Relaxed structures from a DFT study of these cases:
- tetrakis(dimethylamido)zirconium adsorbed on a full inhibitor layer of butanethiol (bound by BuSH → C4H9S* + ½ H2; 6.1 per nm²) on bare Cu(111)
- the reaction [C4H9S]* + Zr(NMe2)4 → NMe2* + [C4H9S]Zr(NMe2)3* (Zr(NMe2)4 = tetrakis(dimethylamido)zirconium) at a full inhibitor layer of butanethiol (bound by BuSH → C4H9S* + ½ H2; 6.1 per nm²) on bare Cu(111)
- the reaction Zr(NMe2)4 → C8H23N4Zr* + H* (by C-H scission; Zr(NMe2)4 = tetrakis(dimethylamido)zirconium) at a full inhibitor layer of butanethiol (bound by BuSH → C4H9S* + ½ H2; 6.1 per nm²) on bare Cu(111)
- tetrakis(dimethylamido)zirconium adsorbed on a full inhibitor layer of butanethiol (bound by BuSH → C4H9S* + ½ H2; 6.1 per nm²), less one molecule per cell, on bare Cu(111)
- the reaction Zr(NMe2)4 → C8H23N4Zr* + H* (by C-H scission; Zr(NMe2)4 = tetrakis(dimethylamido)zirconium) at a full inhibitor layer of butanethiol (bound by BuSH → C4H9S* + ½ H2; 6.1 per nm²), less one molecule per cell, on bare Cu(111)
- the reaction [C4H9S]* + Zr(NMe2)4 → NMe2* + [C4H9S]Zr(NMe2)3 (Zr(NMe2)4 = tetrakis(dimethylamido)zirconium) at a full inhibitor layer of butanethiol (bound by BuSH → C4H9S* + ½ H2; 6.1 per nm²), less one molecule per cell, on bare Cu(111)
- the reaction Zr(NMe2)4 → Zr(NMe2)3* + NMe2* (Zr(NMe2)4 = tetrakis(dimethylamido)zirconium) at a full inhibitor layer of butanethiol (bound by BuSH → C4H9S* + ½ H2; 6.1 per nm²), less one molecule per cell, on bare Cu(111)

They can include metastable forms and reference structures, such as a clean host or a free molecule. Learned potentials proposed many of the starting structures, and made any amorphous part.

A slab (C40Cu108H96N4S8Zr), relaxed in r2SCAN+rVV10 with the first 54 atoms held:
257
Lattice="13.0813 0 0 -6.5407 11.3288 0 0 0 32.5" pbc="T T F"
Cu 2.907 0 6
Cu 7.267 0 6
Cu 11.628 0 6
Cu 0.727 1.259 6
Cu 5.087 1.259 6
Cu 9.448 1.259 6
Cu -1.454 2.518 6
Cu 2.907 2.518 6
Cu 7.267 2.518 6
Cu 0.727 3.776 6
Cu 5.087 3.776 6
Cu 9.448 3.776 6
Cu -1.454 5.035 6
Cu 2.907 5.035 6
Cu 7.267 5.035 6
Cu -3.634 6.294 6
Cu 0.727 6.294 6
Cu 5.087 6.294 6
Cu -1.454 7.553 6
Cu 2.907 7.553 6
Cu 7.267 7.553 6
Cu -3.634 8.811 6
Cu 0.727 8.811 6
Cu 5.087 8.811 6
Cu -5.814 10.07 6
Cu -1.453 10.07 6
Cu 2.907 10.07 6
Cu 1.454 0 8.056
Cu 5.814 0 8.056
Cu 10.174 0 8.056
Cu -0.727 1.259 8.056
Cu 3.634 1.259 8.056
Cu 7.994 1.259 8.056
Cu 1.454 2.518 8.056
Cu 5.814 2.518 8.056
Cu 10.174 2.518 8.056
Cu -0.727 3.776 8.056
Cu 3.634 3.776 8.056
Cu 7.994 3.776 8.056
Cu -2.907 5.035 8.056
Cu 1.454 5.035 8.056
Cu 5.814 5.035 8.056
Cu -0.727 6.294 8.056
Cu 3.634 6.294 8.056
Cu 7.994 6.294 8.056
Cu -2.907 7.553 8.056
Cu 1.454 7.553 8.056
Cu 5.814 7.553 8.056
Cu -5.087 8.811 8.056
Cu -0.727 8.811 8.056
Cu 3.634 8.811 8.056
Cu -2.907 10.07 8.056
Cu 1.454 10.07 8.056
Cu 5.814 10.07 8.056
Cu 2.173 1.248 10.14
Cu 6.53 1.244 10.133
Cu 10.885 1.244 10.133
Cu -0.008 2.503 10.069
Cu 4.358 2.525 10.122
Cu 8.718 2.522 10.105
Cu 2.186 3.746 10.093
Cu 6.52 3.745 10.109
Cu 10.891 3.749 10.093
Cu -0.034 5.024 10.08
Cu 4.357 5.023 10.107
Cu 8.721 5.027 10.104
Cu -2.191 6.305 10.094
Cu 2.184 6.297 10.09
Cu 6.518 6.303 10.106
Cu -0.008 7.545 10.077
Cu 4.357 7.52 10.118
Cu 8.718 7.529 10.105
Cu -2.192 8.807 10.139
Cu 2.169 8.8 10.14
Cu 6.529 8.805 10.135
Cu -4.359 10.064 10.094
Cu 0.002 10.063 10.104
Cu 4.361 10.061 10.092
Cu -2.176 11.316 10.099
Cu 2.183 11.313 10.095
Cu 6.545 11.31 10.098
Cu 0.719 1.284 12.147
Cu 5.098 1.282 12.15
Cu -1.434 2.574 12.133
Cu 0.724 3.8 12.083
Cu -1.446 5.031 12.106
Cu 2.861 5.022 12.1
Cu 7.284 5.027 12.06
Cu 0.726 6.25 12.084
Cu -1.432 7.49 12.148
Cu 5.086 8.766 12.147
Cu -5.806 10.111 12.145
Cu 2.911 10.113 12.135
Cu -3.633 11.271 12.137
Cu 0.737 11.262 12.138
Cu 5.095 11.251 12.136
Cu 9.451 1.268 12.15
Cu 2.87 2.594 12.196
Cu 7.27 2.586 12.159
Cu 5.084 3.785 12.225
Cu 9.471 3.759 12.181
Cu -3.61 6.303 12.183
Cu 5.086 6.266 12.222
Cu 2.874 7.447 12.183
Cu 7.266 7.469 12.154
Cu -3.624 8.791 12.151
Cu 0.725 8.765 12.163
Cu -1.444 10.119 12.156
S 3.594 1.244 13.89
S 12.22 1.243 13.888
S 7.902 1.267 13.899
S -0.813 8.805 13.929
S 3.544 8.809 13.884
S 7.934 8.779 13.899
S 10.071 5.03 14.029
S 5.006 5.032 14.151
H 7.194 4.129 14.648
H 7.216 5.898 14.612
H -0.875 4.115 14.72
H -0.832 5.888 14.667
C -1.42 5.024 14.992
C 6.658 5.027 14.972
H 0.973 0.392 15.2
H 0.91 2.159 15.239
H 5.405 9.562 15.209
H 5.433 0.612 15.304
H 9.764 0.615 15.275
C 0.307 1.25 15.318
H 5.132 2.364 15.336
H 9.528 2.372 15.274
H -3.518 7.741 15.321
H 5.181 7.803 15.309
H 0.907 7.875 15.339
H -3.315 9.502 15.281
H 1.021 9.637 15.253
C 4.66 1.379 15.397
C 9.018 1.408 15.367
C -4.047 8.697 15.386
C 0.329 8.802 15.389
C 4.669 8.768 15.35
C -1.679 5.08 16.485
C 6.574 5.061 16.488
H 3.327 0.238 16.632
H 11.988 0.281 16.62
C -0.488 1.196 16.607
H 11.881 2.03 16.632
C 3.87 8.942 16.627
H -5.393 9.787 16.649
H 3.315 9.888 16.582
H 7.707 0.327 16.678
C 3.828 1.214 16.654
C 8.221 1.296 16.653
H 3.034 1.967 16.664
H 7.434 2.059 16.67
H 8.52 4.198 16.677
H 8.52 5.934 16.654
H -2.261 5.977 16.727
H -1.211 8.116 16.725
H 3.118 8.147 16.697
H 7.44 8.053 16.678
C -4.865 8.826 16.657
C -0.467 8.919 16.676
H -1.034 9.859 16.664
H -2.29 4.224 16.792
H 6.014 5.945 16.817
H 6.019 4.188 16.854
H 0.243 5.93 16.933
H 0.196 4.185 17.02
C 7.986 5.071 17.065
C -0.372 5.088 17.27
H 3.691 4.236 17.625
H 1.137 0.439 17.798
H 9.931 0.723 17.829
C 0.403 1.25 17.839
H 0.987 2.176 17.811
H 1.209 9.625 17.831
H 5.547 9.664 17.774
H 5.503 0.632 17.878
C 4.658 1.328 17.931
C 9.104 1.439 17.889
H 9.567 2.433 17.89
H -3.53 7.739 17.949
H 5.248 7.952 17.947
C -4.005 8.726 17.915
C 0.418 8.873 17.919
C 4.747 8.924 17.875
H -3.187 9.452 17.852
H 5.1 2.331 17.992
H 2.572 5.561 17.954
H 0.93 7.904 17.963
H 2.068 3.891 18.252
C 2.91 4.578 18.321
C 8.065 5.09 18.582
C -0.595 5.172 18.774
H 9.105 5.088 18.921
H 7.576 4.216 19.019
H 7.585 5.98 18.997
H -1.166 6.069 19.029
C -0.375 1.183 19.142
H -1.16 4.31 19.137
C 3.954 9.198 19.146
H 3.518 10.2 19.128
H 3.41 0.047 19.165
H 7.92 0.22 19.241
C 3.841 1.052 19.187
C 8.331 1.231 19.184
H 11.938 1.96 19.178
H 5.378 5.184 19.184
C -4.801 8.96 19.193
C -0.363 9.1 19.207
H -5.237 9.962 19.209
H -0.831 10.087 19.216
H 12.203 0.219 19.259
H 3.01 1.757 19.28
H 7.491 1.925 19.252
H 0.348 5.211 19.326
H 7.457 8.246 19.281
H -1.159 8.36 19.321
H 3.129 8.489 19.256
H 4.297 6.558 19.492
N 3.386 4.649 19.678
C 4.535 5.53 19.794
H 0.288 1.332 19.994
H 4.581 9.123 20.038
H 4.45 1.133 20.089
H 8.965 1.385 20.061
H -4.172 8.857 20.08
H 0.286 9.031 20.084
H 5.93 3.171 20.541
H 4.897 5.584 20.835
H 2.623 7.096 21.231
H 6.337 1.81 21.594
C 6.029 2.868 21.586
Zr 3.067 3.972 21.583
H -0.563 2.467 21.747
H 1.072 0.547 21.815
N 1.544 2.613 21.951
H 6.859 3.445 22.027
H 0.061 4.103 22.01
H 2.776 0.921 22.119
C 1.753 1.233 22.342
C 0.201 3.053 22.279
N 4.786 3.067 22.293
C 2.413 6.995 22.298
H 1.401 7.391 22.477
N 2.521 5.615 22.71
H 3.113 7.646 22.844
H 1.579 1.083 23.42
H -0.01 2.952 23.356
H 5.143 1.576 23.749
C 4.882 2.643 23.672
C 2.199 5.451 24.111
H 3.928 2.779 24.191
H 5.645 3.207 24.23
H 1.181 5.805 24.335
H 2.242 4.396 24.401
H 2.89 6.005 24.764

A slab (C40Cu108H96N4S8Zr), relaxed in r2SCAN+rVV10 with the first 54 atoms held:
257
Lattice="13.0813 0 0 -6.5407 11.3288 0 0 0 32.5" pbc="T T F"
Cu 2.907 0 6
Cu 7.267 0 6
Cu 11.628 0 6
Cu 0.727 1.259 6
Cu 5.087 1.259 6
Cu 9.448 1.259 6
Cu -1.454 2.518 6
Cu 2.907 2.518 6
Cu 7.267 2.518 6
Cu 0.727 3.776 6
Cu 5.087 3.776 6
Cu 9.448 3.776 6
Cu -1.454 5.035 6
Cu 2.907 5.035 6
Cu 7.267 5.035 6
Cu -3.634 6.294 6
Cu 0.727 6.294 6
Cu 5.087 6.294 6
Cu -1.454 7.553 6
Cu 2.907 7.553 6
Cu 7.267 7.553 6
Cu -3.634 8.811 6
Cu 0.727 8.811 6
Cu 5.087 8.811 6
Cu -5.814 10.07 6
Cu -1.453 10.07 6
Cu 2.907 10.07 6
Cu 1.454 0 8.056
Cu 5.814 0 8.056
Cu 10.174 0 8.056
Cu -0.727 1.259 8.056
Cu 3.634 1.259 8.056
Cu 7.994 1.259 8.056
Cu 1.454 2.518 8.056
Cu 5.814 2.518 8.056
Cu 10.174 2.518 8.056
Cu -0.727 3.776 8.056
Cu 3.634 3.776 8.056
Cu 7.994 3.776 8.056
Cu -2.907 5.035 8.056
Cu 1.454 5.035 8.056
Cu 5.814 5.035 8.056
Cu -0.727 6.294 8.056
Cu 3.634 6.294 8.056
Cu 7.994 6.294 8.056
Cu -2.907 7.553 8.056
Cu 1.454 7.553 8.056
Cu 5.814 7.553 8.056
Cu -5.087 8.811 8.056
Cu -0.727 8.811 8.056
Cu 3.634 8.811 8.056
Cu -2.907 10.07 8.056
Cu 1.454 10.07 8.056
Cu 5.814 10.07 8.056
Cu 2.172 1.248 10.136
Cu 6.528 1.245 10.136
Cu 10.885 1.244 10.132
Cu 0.002 2.521 10.089
Cu 4.361 2.526 10.119
Cu 8.718 2.522 10.103
Cu 2.187 3.748 10.088
Cu 6.52 3.749 10.105
Cu 10.893 3.746 10.087
Cu -0.03 5.025 10.076
Cu 4.34 5.024 10.128
Cu 8.724 5.027 10.1
Cu -2.19 6.307 10.088
Cu 2.185 6.297 10.084
Cu 6.519 6.303 10.103
Cu 0.003 7.528 10.095
Cu 4.362 7.521 10.113
Cu 8.72 7.529 10.105
Cu -2.192 8.809 10.136
Cu 2.17 8.802 10.135
Cu 6.53 8.806 10.133
Cu -4.36 10.066 10.093
Cu 0.002 10.063 10.101
Cu 4.362 10.062 10.092
Cu -2.175 11.317 10.1
Cu 2.181 11.314 10.095
Cu 6.544 11.314 10.096
Cu 0.727 1.288 12.146
Cu -1.435 2.571 12.131
Cu 0.727 3.802 12.13
Cu -1.466 5.031 12.082
Cu 2.862 5.025 12.143
Cu 7.286 5.029 12.053
Cu 0.729 6.253 12.133
Cu -1.433 7.491 12.141
Cu 5.092 8.775 12.145
Cu -5.804 10.119 12.139
Cu 2.915 10.119 12.133
Cu -3.627 11.266 12.137
Cu 0.738 11.263 12.141
Cu 5.096 11.263 12.138
Cu 5.097 1.279 12.16
Cu 9.448 1.272 12.153
Cu 2.893 2.572 12.172
Cu 7.266 2.586 12.155
Cu 5.086 3.788 12.223
Cu 9.467 3.755 12.176
Cu -3.613 6.306 12.182
Cu 5.09 6.268 12.22
Cu 2.894 7.474 12.159
Cu 7.266 7.475 12.154
Cu -3.627 8.789 12.152
Cu 0.73 8.767 12.155
Cu -1.442 10.115 12.153
H 1.444 5.025 13.133
S 3.564 1.234 13.906
S 12.251 1.248 13.899
S 7.889 1.26 13.908
S -0.797 8.793 13.927
S 3.542 8.819 13.888
S 7.917 8.793 13.906
S 10.054 5.025 14.022
S 5.009 5.034 14.158
H 7.209 4.133 14.598
H 7.223 5.903 14.595
H -0.871 4.126 14.668
H -0.853 5.899 14.655
C 6.675 5.023 14.946
C -1.428 5.021 14.962
H 0.986 0.384 15.23
H 5.391 9.608 15.212
H 9.741 0.51 15.253
H 5.416 0.557 15.291
C 0.319 1.242 15.348
H 0.925 2.15 15.286
H 5.153 2.314 15.332
H 9.566 2.273 15.296
H -3.486 7.754 15.276
H 0.928 7.826 15.312
H 5.251 7.839 15.252
C 4.693 8.776 15.332
H -3.312 9.518 15.265
H 1.051 9.588 15.256
C 4.66 1.339 15.394
C 9.023 1.325 15.367
C -4.029 8.7 15.365
C 0.355 8.755 15.38
C -1.675 5.032 16.458
C 6.617 5.026 16.463
H 11.977 0.261 16.612
C -0.494 1.172 16.625
H 8.556 4.144 16.599
H 8.57 5.879 16.612
C 3.906 8.862 16.625
H 3.297 9.775 16.622
H 3.339 0.218 16.663
H 7.688 0.254 16.661
C 3.843 1.192 16.665
C 8.225 1.211 16.653
H 3.053 1.951 16.677
H 7.455 1.991 16.68
H 11.878 2.008 16.653
H -2.311 4.184 16.736
H -2.226 5.937 16.739
H 3.202 8.023 16.678
H 7.494 8 16.666
H -1.189 8.058 16.703
C -4.83 8.791 16.651
C -0.436 8.855 16.671
H -5.383 9.739 16.663
H -0.995 9.8 16.676
H 6.053 4.152 16.814
H 6.072 5.913 16.813
H 0.154 4.039 16.943
H 0.289 5.782 16.938
C 8.038 5.012 17.017
C -0.368 4.956 17.235
H 3.457 4.911 17.297
H 1.107 0.386 17.832
H 9.912 0.579 17.836
H 5.418 7.944 17.843
H -3.156 9.436 17.842
H 1.242 9.524 17.843
H 5.517 9.682 17.799
H 5.534 0.63 17.88
C 0.371 1.195 17.878
C 4.691 1.329 17.928
C 9.102 1.315 17.898
H 0.955 2.121 17.895
H 9.59 2.297 17.913
H -3.461 7.714 17.916
H 0.948 7.803 17.948
C -3.958 8.692 17.899
C 0.443 8.777 17.916
C 4.805 8.852 17.856
H 5.13 2.334 17.955
H 2.035 3.971 18.073
C 2.964 4.51 18.179
C 8.16 4.999 18.532
C -0.593 4.979 18.74
H 9.21 5.02 18.837
H 7.716 4.097 18.962
H -1.262 4.172 19.049
H 5.559 4.75 18.967
H 7.669 5.865 18.985
H 4.712 6.311 18.967
H -1.046 5.923 19.054
H 3.484 0.07 19.227
H 7.89 0.102 19.23
H 12.12 0.126 19.223
C -0.442 1.086 19.159
C 3.893 1.085 19.203
C 8.318 1.108 19.187
H 11.88 1.871 19.208
H 3.288 8.118 19.221
C -4.749 8.889 19.187
C 4.016 8.932 19.156
C -0.346 8.995 19.201
H -5.211 9.881 19.217
H 3.456 9.87 19.219
H -0.819 9.981 19.207
H 3.047 1.776 19.275
H 7.487 1.814 19.257
H 0.344 4.859 19.291
H 7.527 8.155 19.27
H -1.142 8.254 19.305
N 3.494 4.633 19.387
C 4.774 5.333 19.451
H 0.198 1.187 20.035
H 4.668 8.873 20.032
H 4.514 1.213 20.095
H 8.949 1.241 20.069
H -4.112 8.79 20.069
H 0.295 8.928 20.084
H 5.077 5.505 20.495
H 1.443 6.443 20.732
H 6.254 3.275 20.815
H 2.241 7.865 21.405
Zr 3.155 4.194 21.455
H -0.559 2.87 21.577
C 1.809 6.887 21.666
H 0.079 4.504 21.786
H 1.025 0.926 21.865
N 1.535 2.987 21.866
C 6.132 3.018 21.869
H 6.317 1.938 21.97
H 2.732 1.28 22.149
C 0.19 3.467 22.115
C 1.716 1.631 22.349
N 4.812 3.377 22.329
N 2.785 6.03 22.306
H 0.935 7.073 22.309
H 6.919 3.539 22.436
H -0.062 3.427 23.186
H 3.849 7.582 23.265
H 1.537 1.558 23.433
C 3.342 6.633 23.494
C 4.59 3.033 23.719
H 4.708 1.955 23.902
H 3.57 3.303 24.029
H 4.076 5.968 23.956
H 2.566 6.854 24.243
H 5.282 3.565 24.389

A slab (C40Cu108H96N4S8Zr), relaxed in r2SCAN+rVV10 with the first 54 atoms held:
257
Lattice="13.0813 0 0 -6.5407 11.3288 0 0 0 32.5" pbc="T T F"
Cu 2.907 0 6
Cu 7.267 0 6
Cu 11.628 0 6
Cu 0.727 1.259 6
Cu 5.087 1.259 6
Cu 9.448 1.259 6
Cu -1.454 2.518 6
Cu 2.907 2.518 6
Cu 7.267 2.518 6
Cu 0.727 3.776 6
Cu 5.087 3.776 6
Cu 9.448 3.776 6
Cu -1.454 5.035 6
Cu 2.907 5.035 6
Cu 7.267 5.035 6
Cu -3.634 6.294 6
Cu 0.727 6.294 6
Cu 5.087 6.294 6
Cu -1.454 7.553 6
Cu 2.907 7.553 6
Cu 7.267 7.553 6
Cu -3.634 8.811 6
Cu 0.727 8.811 6
Cu 5.087 8.811 6
Cu -5.814 10.07 6
Cu -1.453 10.07 6
Cu 2.907 10.07 6
Cu 1.454 0 8.056
Cu 5.814 0 8.056
Cu 10.174 0 8.056
Cu -0.727 1.259 8.056
Cu 3.634 1.259 8.056
Cu 7.994 1.259 8.056
Cu 1.454 2.518 8.056
Cu 5.814 2.518 8.056
Cu 10.174 2.518 8.056
Cu -0.727 3.776 8.056
Cu 3.634 3.776 8.056
Cu 7.994 3.776 8.056
Cu -2.907 5.035 8.056
Cu 1.454 5.035 8.056
Cu 5.814 5.035 8.056
Cu -0.727 6.294 8.056
Cu 3.634 6.294 8.056
Cu 7.994 6.294 8.056
Cu -2.907 7.553 8.056
Cu 1.454 7.553 8.056
Cu 5.814 7.553 8.056
Cu -5.087 8.811 8.056
Cu -0.727 8.811 8.056
Cu 3.634 8.811 8.056
Cu -2.907 10.07 8.056
Cu 1.454 10.07 8.056
Cu 5.814 10.07 8.056
Cu 6.531 1.247 10.123
Cu 10.896 1.247 10.12
Cu 2.16 1.253 10.112
Cu -0.002 2.529 10.095
Cu 4.358 2.525 10.119
Cu 8.716 2.527 10.102
Cu 2.184 3.748 10.095
Cu 6.526 3.737 10.119
Cu 10.897 3.748 10.099
Cu -0.035 5.03 10.085
Cu 4.34 5.022 10.123
Cu 8.72 5.026 10.108
Cu -2.187 6.301 10.093
Cu 2.184 6.296 10.088
Cu 6.529 6.294 10.096
Cu 0.005 7.532 10.095
Cu 4.361 7.526 10.107
Cu 8.724 7.53 10.104
Cu -2.189 8.809 10.134
Cu 2.17 8.802 10.136
Cu 6.526 8.799 10.133
Cu -4.368 10.057 10.08
Cu 0.005 10.076 10.111
Cu 4.365 10.066 10.096
Cu -2.18 11.322 10.102
Cu 2.18 11.308 10.095
Cu 6.542 11.311 10.099
Cu 0.703 1.291 12.138
Cu 5.13 1.291 12.133
Cu 9.456 1.269 12.107
Cu 0.718 3.808 12.14
Cu -1.473 5.026 12.124
Cu 2.863 5.015 12.147
Cu 7.281 5.015 12.078
Cu 0.725 6.257 12.141
Cu -1.434 7.48 12.134
Cu -3.629 8.804 12.148
Cu 5.085 8.79 12.148
Cu -5.825 10.117 12.141
Cu 2.918 10.128 12.141
Cu -3.68 11.281 12.089
Cu 2.872 2.546 12.179
Cu -1.436 2.56 12.164
Cu 7.303 2.555 12.195
Cu 9.466 3.737 12.179
Cu 5.093 3.783 12.213
Cu -3.62 6.315 12.172
Cu 5.102 6.293 12.172
Cu 2.89 7.474 12.155
Cu 7.269 7.471 12.15
Cu 0.723 8.787 12.152
Cu -1.454 10.143 12.151
Cu 0.769 11.299 12.17
Cu 5.092 11.287 12.159
H 1.437 5.03 13.137
S 3.682 1.253 13.849
S -0.864 8.798 13.889
S 3.528 8.817 13.887
S 7.905 8.797 13.892
S 7.446 1.24 14.037
S 12.249 1.249 13.965
S 9.975 5.025 14.001
S 4.989 5.107 14.076
H -1.036 4.102 14.87
H 7.045 4.149 14.932
H -1.023 5.88 14.912
H 7.141 5.915 14.858
H 9.486 0.322 14.976
H 9.506 2.096 14.989
H 1.165 0.412 15.053
H 1.091 2.182 15.095
C -1.624 4.99 15.12
C 6.501 5.075 15.143
C 8.891 1.214 15.19
C 0.512 1.267 15.246
H 5.099 2.603 15.207
H 5.332 7.948 15.216
H 1.019 8.031 15.186
H -3.471 7.827 15.276
C 0.287 8.829 15.334
C 4.671 8.808 15.341
H -3.373 9.598 15.271
H 5.268 9.721 15.268
H 0.813 9.787 15.284
C 4.204 2.025 15.437
C -4.054 8.748 15.363
H 3.408 2.715 15.731
H 5.28 0.323 16.145
C 4.474 0.978 16.495
H 3.587 0.348 16.631
C -0.117 1.212 16.623
C 8.36 1.22 16.613
C -2.118 4.951 16.554
C 6.097 5.152 16.605
H -1.056 7.726 16.594
H 7.502 7.959 16.648
C -0.481 8.659 16.63
C 3.869 8.745 16.627
C -4.869 8.793 16.641
H 3.106 9.532 16.612
H 12.369 0.297 16.71
H -0.827 2.039 16.728
H 7.723 2.102 16.745
H 10.297 4.09 16.676
H -2.738 5.835 16.747
H 3.329 7.792 16.67
H -1.215 9.464 16.738
H -5.475 9.706 16.657
H 7.707 0.351 16.766
H 5.395 4.343 16.835
H 5.55 6.085 16.789
H 7.892 4.181 17.295
H -0.359 4.018 17.384
H 7.957 5.923 17.377
H 10.124 2.075 17.496
C 7.296 5.065 17.547
H -0.359 5.762 17.506
H 10.076 0.33 17.565
H 1.526 2.164 17.646
C -1.004 4.88 17.593
H 1.585 0.413 17.677
C 9.456 1.226 17.673
H 5.78 2.199 17.685
H 1.238 7.893 17.66
C 0.903 1.267 17.757
C 4.855 1.63 17.819
C 0.457 8.641 17.832
H 5.341 9.818 17.77
H -3.372 7.831 17.855
H 5.448 8.083 17.944
C -3.992 8.735 17.888
C 4.734 8.911 17.874
H -3.291 9.577 17.874
H 0.98 9.603 17.895
H 2.814 5.216 17.983
H 4.09 2.364 18.095
H -0.743 11.215 18.685
C 5.035 0.625 18.945
H 1.53 4.514 18.98
C -1.574 4.777 19.003
C 6.872 5.007 19.008
C 2.345 5.252 18.977
H 4.105 0.085 19.146
C 0.23 1.264 19.124
C 8.89 1.307 19.085
H -2.169 3.866 19.115
H 1.915 6.244 19.12
H -0.724 7.365 19.126
C -0.246 8.346 19.148
H 3.17 9.795 19.092
H 12.668 0.387 19.24
H 8.304 2.221 19.218
H 6.29 4.103 19.209
H -2.236 5.622 19.217
H 7.61 7.896 19.234
C -4.8 8.757 19.178
C 3.914 8.997 19.155
H -5.416 9.659 19.241
H 8.228 0.462 19.294
H -0.399 2.149 19.252
H 6.232 5.854 19.265
H 3.38 8.063 19.352
H -1.02 9.085 19.366
H 7.733 5.015 19.682
H 9.682 1.303 19.838
H -0.792 4.766 19.765
H 5.347 1.11 19.873
H 0.959 1.251 19.938
H 2.843 2.891 19.961
N 3.326 4.972 20.002
H 0.465 8.347 19.977
H 4.549 9.207 20.019
H -4.152 8.732 20.057
C 3.49 3.674 20.352
H 4.442 3.364 20.788
H 5.208 7.264 21.02
H 6.783 6.736 21.616
H -0.169 7.139 21.819
H 1.631 8.961 21.766
C 5.78 7.061 21.931
Zr 3.277 5.388 22.136
N 1.889 6.921 22.289
H 3.251 8.517 22.317
H 0.303 5.552 22.445
H 2.411 2.192 22.485
C 0.492 6.627 22.534
H 5.897 8.013 22.471
C 2.186 8.324 22.471
N 5.119 6.056 22.737
C 2.268 2.604 23.486
N 2.654 3.993 23.511
H 0.18 6.937 23.544
H 1.926 8.669 23.485
H 6.88 5.306 23.633
H 1.211 2.467 23.764
C 5.891 5.703 23.907
H 2.865 2.005 24.19
H 5.374 4.939 24.491
H 6.062 6.573 24.558
C 2.466 4.582 24.824
H 2.74 5.646 24.817
H 1.419 4.52 25.158
H 3.087 4.093 25.589
